Relaxed structures from a DFT study of AsH3 adsorbed on α-cristobalite SiO2(101) with 4.9 Si-CH3 per nm²

They can include metastable forms and reference structures, such as a clean host or a free molecule. Learned potentials proposed many of the starting structures, and made any amorphous part.

A slab (AsC8H35O56Si32), relaxed in r2SCAN+rVV10 with the first 40 atoms held:
132
Lattice="12.8567 0 0 -2.0524 12.6918 0 0 0 26" pbc="T T F"
H 7.08 2.814 5
H 3.353 5.987 5
H -0.375 9.16 5
H 8.755 12.333 5
H 1.73 0.184 5.474
H 10.859 3.357 5.474
H 7.132 6.53 5.474
H 3.405 9.703 5.474
O 5.86 1.102 6.332
O 2.133 4.275 6.332
O 11.262 7.448 6.332
O 7.535 10.621 6.332
Si 6.589 2.542 6.355
Si 2.862 5.715 6.355
Si -0.866 8.888 6.355
Si 8.264 12.061 6.355
Si 2.254 0.294 6.843
O 9.267 0.518 6.773
Si 11.383 3.467 6.843
O 5.539 3.691 6.773
Si 7.656 6.64 6.843
O 1.812 6.864 6.773
Si 3.929 9.813 6.843
O 10.941 10.037 6.773
O 0 2.816 6.898
O 9.129 5.989 6.898
O 5.402 9.162 6.898
O 1.675 12.335 6.898
Si 5.232 0.017 7.345
O 2.383 1.84 7.29
Si 1.505 3.19 7.345
O 11.512 5.013 7.29
Si 10.634 6.363 7.345
O 7.785 8.186 7.29
Si 6.907 9.536 7.345
O 4.058 11.358 7.29
O 7.806 2.577 7.414
O 4.078 5.75 7.414
O 0.351 8.923 7.414
O 9.48 12.096 7.414
Si 9.104 1.72 7.841
Si 5.375 4.893 7.841
Si 1.648 8.066 7.841
Si 10.778 11.239 7.841
O 10.409 2.673 7.865
O 6.68 5.846 7.865
O 2.953 9.018 7.865
O -0.774 12.191 7.865
O 5.275 0.631 8.842
O 1.55 3.807 8.841
O 10.674 6.978 8.842
O 6.949 10.152 8.842
O 8.897 1.125 9.323
O 5.164 4.292 9.32
O 1.436 7.465 9.321
O 10.565 10.637 9.32
Si 4.741 0.355 10.339
Si 1.017 3.529 10.339
Si 10.146 6.701 10.341
Si 6.418 9.873 10.339
O 0.266 2.101 10.352
O 9.399 5.271 10.361
O 5.668 8.445 10.358
O 1.937 11.619 10.361
O 11.008 0.592 10.832
Si 9.544 1.271 10.793
O 3.708 1.517 10.769
O 7.279 3.759 10.818
Si 5.816 4.44 10.789
O -0.018 4.688 10.77
O 3.552 6.931 10.818
Si 2.088 7.612 10.79
O 9.11 7.861 10.776
O -0.176 10.102 10.819
Si -1.639 10.784 10.788
O 5.379 11.031 10.772
O 9.691 2.818 11.245
O 5.969 5.991 11.225
O 2.241 9.163 11.226
O -1.483 12.336 11.222
Si 12.503 0.977 11.343
Si 5.041 7.321 11.344
Si 1.312 10.492 11.345
O 5.953 0.385 11.413
O 2.227 3.556 11.415
Si 8.765 4.152 11.351
O 11.361 6.734 11.411
O 7.631 9.906 11.412
O 8.571 0.51 11.832
O 4.846 3.69 11.837
O 1.121 6.859 11.839
O 10.248 10.036 11.837
Si 3.549 2.716 11.855
Si -0.179 5.888 11.855
Si 8.949 9.063 11.857
Si 5.219 12.232 11.854
C 12.443 1.559 13.092
C 8.671 4.744 13.095
C 4.959 7.896 13.095
C 1.231 11.065 13.097
H 11.635 2.284 13.207
H 7.862 5.473 13.186
H 4.123 8.588 13.214
H 0.402 11.764 13.216
H 0.512 2.041 13.408
H 9.591 5.224 13.43
H 5.866 8.412 13.413
H 2.143 11.57 13.419
C 3.39 2.083 13.577
C -0.354 5.257 13.576
C 8.78 8.443 13.582
C 5.05 11.61 13.579
H 2.599 1.341 13.68
H 11.691 4.536 13.674
H 7.972 7.72 13.69
H 4.264 10.861 13.677
H 12.246 0.721 13.765
H 8.454 3.914 13.77
H 4.792 7.051 13.766
H 1.054 10.218 13.765
H 4.33 1.616 13.881
H 0.571 4.763 13.883
H 9.708 7.957 13.89
H 5.99 11.153 13.901
H 9.247 1.417 14.154
H 3.185 2.902 14.271
H -0.541 6.079 14.27
H 8.593 9.271 14.27
H 4.825 12.431 14.263
As 9.62 1.258 15.613
H 10.225 2.648 15.663
H 8.269 1.782 16.066

A slab (AsC8H35O56Si32), relaxed in r2SCAN+rVV10 with the first 40 atoms held:
132
Lattice="12.8567 0 0 -2.0524 12.6918 0 0 0 26" pbc="T T F"
H 7.08 2.814 5
H 3.353 5.987 5
H -0.375 9.16 5
H 8.755 12.333 5
H 1.73 0.184 5.474
H 10.859 3.357 5.474
H 7.132 6.53 5.474
H 3.405 9.703 5.474
O 5.86 1.102 6.332
O 2.133 4.275 6.332
O 11.262 7.448 6.332
O 7.535 10.621 6.332
Si 6.589 2.542 6.355
Si 2.862 5.715 6.355
Si -0.866 8.888 6.355
Si 8.264 12.061 6.355
Si 2.254 0.294 6.843
O 9.267 0.518 6.773
Si 11.383 3.467 6.843
O 5.539 3.691 6.773
Si 7.656 6.64 6.843
O 1.812 6.864 6.773
Si 3.929 9.813 6.843
O 10.941 10.037 6.773
O 0 2.816 6.898
O 9.129 5.989 6.898
O 5.402 9.162 6.898
O 1.675 12.335 6.898
Si 5.232 0.017 7.345
O 2.383 1.84 7.29
Si 1.505 3.19 7.345
O 11.512 5.013 7.29
Si 10.634 6.363 7.345
O 7.785 8.186 7.29
Si 6.907 9.536 7.345
O 4.058 11.358 7.29
O 7.806 2.577 7.414
O 4.078 5.75 7.414
O 0.351 8.923 7.414
O 9.48 12.096 7.414
Si 9.103 1.719 7.841
Si 5.376 4.894 7.84
Si 1.648 8.066 7.841
Si 10.777 11.239 7.841
O 10.408 2.672 7.865
O 6.681 5.846 7.865
O 2.954 9.018 7.865
O -0.774 12.191 7.865
O 5.275 0.633 8.842
O 1.548 3.804 8.842
O 10.68 6.98 8.841
O 6.948 10.151 8.842
O 8.891 1.117 9.32
O 5.168 4.298 9.323
O 1.435 7.465 9.32
O 10.565 10.638 9.321
Si 4.746 0.35 10.34
Si 1.016 3.525 10.339
Si 10.15 6.699 10.339
Si 6.421 9.871 10.342
O 0.267 2.096 10.358
O 9.401 5.27 10.352
O 5.678 8.438 10.362
O 1.946 11.613 10.356
O 11.008 0.582 10.815
Si 9.545 1.263 10.787
O 3.705 1.505 10.775
O 7.283 3.763 10.825
Si 5.818 4.44 10.792
O -0.018 4.685 10.772
O 3.554 6.931 10.811
Si 2.09 7.61 10.787
O 9.113 7.857 10.773
O -0.173 10.102 10.814
Si -1.637 10.782 10.789
O 5.384 11.027 10.779
O 9.699 2.814 11.223
O 5.963 5.987 11.247
O 2.242 9.16 11.226
O -1.484 12.333 11.227
Si 12.496 0.971 11.343
Si 8.777 4.147 11.341
Si 5.039 7.322 11.349
Si 1.315 10.491 11.342
O 5.959 0.384 11.411
O 2.23 3.555 11.412
O 11.361 6.728 11.414
O 7.638 9.905 11.411
O 8.577 0.512 11.836
O 4.848 3.676 11.831
O 1.124 6.856 11.836
O 10.254 10.028 11.838
Si 3.546 2.709 11.854
Si -0.176 5.886 11.856
Si 8.953 9.059 11.856
Si 5.224 12.232 11.858
C 12.413 1.547 13.094
C 8.71 4.728 13.09
C 4.935 7.915 13.092
C 1.231 11.069 13.092
H 11.592 2.257 13.207
H 7.903 5.454 13.202
H 4.148 8.667 13.17
H 0.397 11.764 13.208
H 0.472 2.04 13.421
H 9.636 5.208 13.412
H 5.864 8.366 13.444
H 2.139 11.581 13.412
C 3.378 2.091 13.581
C -0.336 5.257 13.579
C 8.779 8.429 13.577
C 5.057 11.616 13.585
H 2.594 1.342 13.681
H 11.724 4.521 13.685
H 7.969 7.706 13.676
H 4.242 10.903 13.699
H 12.221 0.704 13.762
H 8.508 3.89 13.761
H 4.681 7.091 13.761
H 1.059 10.225 13.764
H 4.318 1.638 13.904
H 0.6 4.783 13.882
H 9.705 7.938 13.884
H 5.982 11.12 13.888
H 5.507 4.612 14.155
H 3.151 2.915 14.263
H -0.534 6.078 14.272
H 8.59 9.251 14.271
H 4.884 12.447 14.272
As 5.888 4.435 15.61
H 6.498 5.823 15.671
H 4.541 4.959 16.076

A slab (AsC8H35O56Si32), relaxed in r2SCAN+rVV10 with the first 40 atoms held:
132
Lattice="12.8567 0 0 -2.0524 12.6918 0 0 0 26" pbc="T T F"
H 7.08 2.814 5
H 3.353 5.987 5
H -0.375 9.16 5
H 8.755 12.333 5
H 1.73 0.184 5.474
H 10.859 3.357 5.474
H 7.132 6.53 5.474
H 3.405 9.703 5.474
O 5.86 1.102 6.332
O 2.133 4.275 6.332
O 11.262 7.448 6.332
O 7.535 10.621 6.332
Si 6.589 2.542 6.355
Si 2.862 5.715 6.355
Si -0.866 8.888 6.355
Si 8.264 12.061 6.355
Si 2.254 0.294 6.843
O 9.267 0.518 6.773
Si 11.383 3.467 6.843
O 5.539 3.691 6.773
Si 7.656 6.64 6.843
O 1.812 6.864 6.773
Si 3.929 9.813 6.843
O 10.941 10.037 6.773
O 0 2.816 6.898
O 9.129 5.989 6.898
O 5.402 9.162 6.898
O 1.675 12.335 6.898
Si 5.232 0.017 7.345
O 2.383 1.84 7.29
Si 1.505 3.19 7.345
O 11.512 5.013 7.29
Si 10.634 6.363 7.345
O 7.785 8.186 7.29
Si 6.907 9.536 7.345
O 4.058 11.358 7.29
O 7.806 2.577 7.414
O 4.078 5.75 7.414
O 0.351 8.923 7.414
O 9.48 12.096 7.414
Si 9.104 1.72 7.842
Si 5.375 4.893 7.84
Si 1.648 8.065 7.841
Si 10.778 11.239 7.84
O 10.409 2.673 7.866
O 6.681 5.845 7.865
O 2.953 9.018 7.865
O -0.774 12.191 7.865
O 5.278 0.631 8.842
O 1.552 3.808 8.841
O 10.674 6.978 8.842
O 6.951 10.152 8.841
O 8.897 1.127 9.325
O 5.157 4.292 9.318
O 1.436 7.464 9.321
O 10.566 10.635 9.319
Si 4.751 0.35 10.341
Si 1.027 3.525 10.34
Si 10.156 6.695 10.344
Si 6.425 9.868 10.34
O 0.281 2.094 10.352
O 9.421 5.259 10.365
O 5.68 8.438 10.356
O 1.95 11.613 10.361
O 11.015 0.593 10.822
Si 9.548 1.265 10.795
O 3.715 1.509 10.774
O 7.285 3.759 10.791
Si 5.819 4.436 10.782
O -0.012 4.68 10.778
O 3.558 6.929 10.808
Si 2.094 7.607 10.787
O 9.113 7.845 10.786
O -0.169 10.1 10.808
Si -1.633 10.778 10.785
O 5.384 11.021 10.776
O 5.972 5.985 11.224
O 2.246 9.157 11.227
O -1.48 12.329 11.222
Si 12.509 0.972 11.339
O 9.687 2.81 11.259
Si 8.764 4.146 11.344
Si 5.045 7.316 11.34
Si 1.318 10.487 11.343
O 5.966 0.382 11.412
O 2.241 3.555 11.412
O 11.375 6.735 11.409
O 7.641 9.902 11.409
O 8.583 0.496 11.835
O 4.86 3.68 11.836
O 1.133 6.85 11.839
O 10.259 10.023 11.834
Si 3.559 2.711 11.857
Si -0.171 5.884 11.859
Si 8.956 9.057 11.859
Si 5.226 12.223 11.858
C 12.443 1.552 13.088
C 8.624 4.747 13.082
H 7.943 5.6 13.109
C 4.956 7.894 13.09
C 1.228 11.059 13.094
H 11.663 2.309 13.19
H 4.123 8.59 13.203
H 0.4 11.761 13.208
H 0.525 1.995 13.423
H 5.864 8.406 13.412
H 2.139 11.562 13.423
H 9.575 5.06 13.513
C 3.399 2.084 13.58
C -0.347 5.26 13.582
C 8.79 8.451 13.59
C 5.056 11.603 13.583
H 2.616 1.334 13.682
H 8.2 3.965 13.715
H 11.698 4.54 13.686
H 7.95 7.769 13.721
H 4.253 10.874 13.688
H 12.199 0.722 13.755
H 4.782 7.05 13.761
H 1.045 10.213 13.76
H 4.342 1.625 13.888
H 0.577 4.767 13.891
H 9.699 7.923 13.883
H 5.987 11.124 13.894
H 9.213 1.519 14.184
H 3.184 2.901 14.272
H -0.533 6.085 14.273
H 8.656 9.292 14.275
H 4.864 12.429 14.271
As 9.645 1.934 15.576
H 9.956 0.498 15.954
H 8.226 1.81 16.102

A slab (AsC8H35O56Si32), relaxed in r2SCAN+rVV10 with the first 40 atoms held:
132
Lattice="12.8567 0 0 -2.0524 12.6918 0 0 0 26" pbc="T T F"
H 7.08 2.814 5
H 3.353 5.987 5
H -0.375 9.16 5
H 8.755 12.333 5
H 1.73 0.184 5.474
H 10.859 3.357 5.474
H 7.132 6.53 5.474
H 3.405 9.703 5.474
O 5.86 1.102 6.332
O 2.133 4.275 6.332
O 11.262 7.448 6.332
O 7.535 10.621 6.332
Si 6.589 2.542 6.355
Si 2.862 5.715 6.355
Si -0.866 8.888 6.355
Si 8.264 12.061 6.355
Si 2.254 0.294 6.843
O 9.267 0.518 6.773
Si 11.383 3.467 6.843
O 5.539 3.691 6.773
Si 7.656 6.64 6.843
O 1.812 6.864 6.773
Si 3.929 9.813 6.843
O 10.941 10.037 6.773
O 0 2.816 6.898
O 9.129 5.989 6.898
O 5.402 9.162 6.898
O 1.675 12.335 6.898
Si 5.232 0.017 7.345
O 2.383 1.84 7.29
Si 1.505 3.19 7.345
O 11.512 5.013 7.29
Si 10.634 6.363 7.345
O 7.785 8.186 7.29
Si 6.907 9.536 7.345
O 4.058 11.358 7.29
O 7.806 2.577 7.414
O 4.078 5.75 7.414
O 0.351 8.923 7.414
O 9.48 12.096 7.414
Si 9.104 1.72 7.841
Si 5.375 4.893 7.84
Si 1.648 8.065 7.841
Si 10.777 11.239 7.84
O 10.409 2.673 7.866
O 6.681 5.845 7.865
O 2.953 9.018 7.865
O -0.774 12.191 7.865
O 5.278 0.63 8.843
O 1.552 3.808 8.841
O 10.675 6.978 8.843
O 6.951 10.153 8.842
O 8.896 1.126 9.325
O 5.155 4.292 9.318
O 1.435 7.464 9.32
O 10.565 10.634 9.318
Si 4.754 0.343 10.341
O 0.289 2.086 10.348
Si 1.031 3.519 10.341
Si 10.159 6.689 10.344
Si 6.428 9.861 10.34
O 9.428 5.251 10.361
O 5.688 8.428 10.35
O 1.957 11.604 10.357
O 11.018 0.59 10.815
Si 9.55 1.26 10.793
O 3.715 1.497 10.781
O 7.287 3.757 10.783
Si 5.821 4.431 10.781
O -0.011 4.668 10.785
O 3.561 6.926 10.801
Si 2.096 7.602 10.786
O 9.114 7.834 10.793
O -0.166 10.096 10.802
Si -1.631 10.773 10.783
O 5.384 11.009 10.784
O 5.972 5.979 11.229
O 2.246 9.151 11.231
O -1.479 12.322 11.225
Si 12.512 0.967 11.336
O 9.687 2.804 11.261
Si 8.766 4.141 11.34
Si 5.047 7.311 11.336
Si 1.32 10.483 11.339
O 5.97 0.375 11.411
O 2.246 3.549 11.411
O 11.379 6.728 11.408
O 7.646 9.895 11.408
O 8.589 0.485 11.832
O 4.866 3.669 11.833
O 1.138 6.84 11.837
O 10.264 10.014 11.832
Si 3.562 2.704 11.858
Si -0.167 5.877 11.861
Si 8.96 9.05 11.861
Si 5.23 12.216 11.86
C 12.44 1.554 13.082
C 8.62 4.749 13.075
H 7.96 5.618 13.091
C 4.952 7.899 13.082
C 1.224 11.062 13.088
H 11.675 2.327 13.174
H 4.15 8.634 13.174
H 0.41 11.783 13.19
H 0.527 1.978 13.427
H 5.875 8.37 13.422
H 2.142 11.546 13.424
H 9.573 5.038 13.519
C 3.405 2.085 13.585
C -0.341 5.262 13.587
C 8.796 8.454 13.595
C 5.065 11.606 13.589
H 12.171 0.73 13.749
H 2.611 1.347 13.698
H 8.167 3.979 13.703
H 11.698 4.551 13.702
H 7.959 7.77 13.733
H 4.25 10.892 13.708
H 4.724 7.067 13.751
H 1.015 10.223 13.755
H 4.343 1.614 13.887
H 0.58 4.76 13.892
H 9.708 7.931 13.89
H 5.991 11.113 13.892
H 9.222 1.524 14.175
H 3.208 2.909 14.274
H -0.512 6.092 14.275
H 8.661 9.299 14.274
H 4.895 12.44 14.275
As 9.635 1.981 15.56
H 9.895 0.552 16.001
H 8.202 1.92 16.058
